Relaxed point defects in BaCdH4 (Pnma)

Each is one defect in a periodic cell, named by the atoms that it adds and removes. Nearby atoms may have rearranged, and its site needn't be the most stable one. Unless it was free, the lattice is the bulk crystal's, which may come from another functional.

One Ba vacancy (Ba15Cd16H64), relaxed in r2SCAN:
95
Lattice="-9.2726 0 7.3162 18.5452 0 0 9.2726 10.8855 -14.6325" pbc="T T T"
Cd 18.163 9.543 -12.298
Cd 8.878 9.622 -12.343
H 19.91 9.819 -11.956
H 10.588 9.225 -11.949
H 16.833 9.443 -11.08
H 7.564 9.643 -11.055
Ba 21.61 9.415 -9.989
Ba 12.249 9.541 -9.939
H 5.489 8.214 -9.776
H 14.737 8.324 -9.743
H 14.746 10.839 -9.696
H 5.363 10.783 -9.586
Cd 23.688 6.771 -8.668
Cd 14.396 6.869 -8.67
H 10.134 8.283 -8.698
H 19.332 8.507 -8.69
H 10.046 10.843 -8.626
H 21.915 6.725 -8.4
H 12.622 6.903 -8.407
Ba 7.633 9.328 -8.384
Ba 16.787 9.536 -8.383
H 15.734 6.782 -7.462
H 6.466 6.831 -7.447
H 3.084 9.367 -7.332
H 12.228 9.701 -7.277
H 15.258 9.239 -6.314
Ba 11.069 6.638 -6.207
Ba 20.344 7.03 -6.238
H 6.047 9.411 -6.25
H 8.661 8.075 -6.07
H 17.777 8.058 -6.115
H 8.488 5.558 -5.994
Cd 13.516 9.519 -6.038
Cd 4.244 9.627 -5.998
H 18.157 5.453 -5.787
Cd 18.091 3.897 -4.889
Cd 8.899 4.008 -4.947
H 3.789 5.54 -4.905
H 3.885 8.101 -4.884
H 13.116 8.075 -4.942
H 13.17 5.556 -4.819
Ba 15.675 6.805 -4.792
Ba 6.388 6.87 -4.782
H 10.613 4.377 -4.575
H 7.597 3.907 -3.653
H 16.771 3.871 -3.665
H 1.736 6.485 -3.646
H 11.077 7.011 -3.579
Ba 12.259 4.163 -2.553
H -1.278 6.808 -2.618
H 7.99 6.797 -2.616
Ba 2.999 4.205 -2.523
H 5.483 5.426 -2.455
H 14.773 5.328 -2.427
Cd 0.512 6.784 -2.375
Cd 9.765 6.943 -2.363
H 14.811 2.839 -2.257
H 5.341 2.875 -2.265
H 7.555 1.389 -1.6
H 10.035 2.862 -1.373
H 0.738 3.096 -1.385
Cd 5.574 1.388 -1.288
H 12.506 1.394 -1.284
Cd 14.322 1.386 -1.28
H 0.833 5.425 -1.167
H 10.116 5.551 -1.194
Ba -1.671 4.205 -0.981
Ba 7.641 4.343 -1.023
H 15.428 1.164 0.093
H 12.096 3.944 0.146
H 3.125 4.308 0.071
H 5.243 1.408 0.415
H 1.527 1.512 0.74
H 2.183 1.181 0.863
Ba 11.06 1.287 1.02
H -3.374 4.216 1.014
H -0.924 0.001 1.096
H 8.478 2.637 1.121
H 6.074 4.303 1.107
H 8.499 0.077 1.207
H -0.949 2.76 1.168
Cd 4.279 4.021 1.41
Cd -5.122 4.076 1.361
H 13.264 0.062 2.412
H -5.382 2.643 2.479
H 4.043 0.015 2.594
Ba -2.729 1.39 2.626
Ba 6.386 1.301 2.697
H 4.107 2.75 2.688
H 10.338 3.079 3.155
H -0.017 1.29 3.327
H 11.546 1.082 4.517
H 8.336 0.909 4.722
Cd 9.904 1.717 4.812
Cd 0.145 1.396 5.066
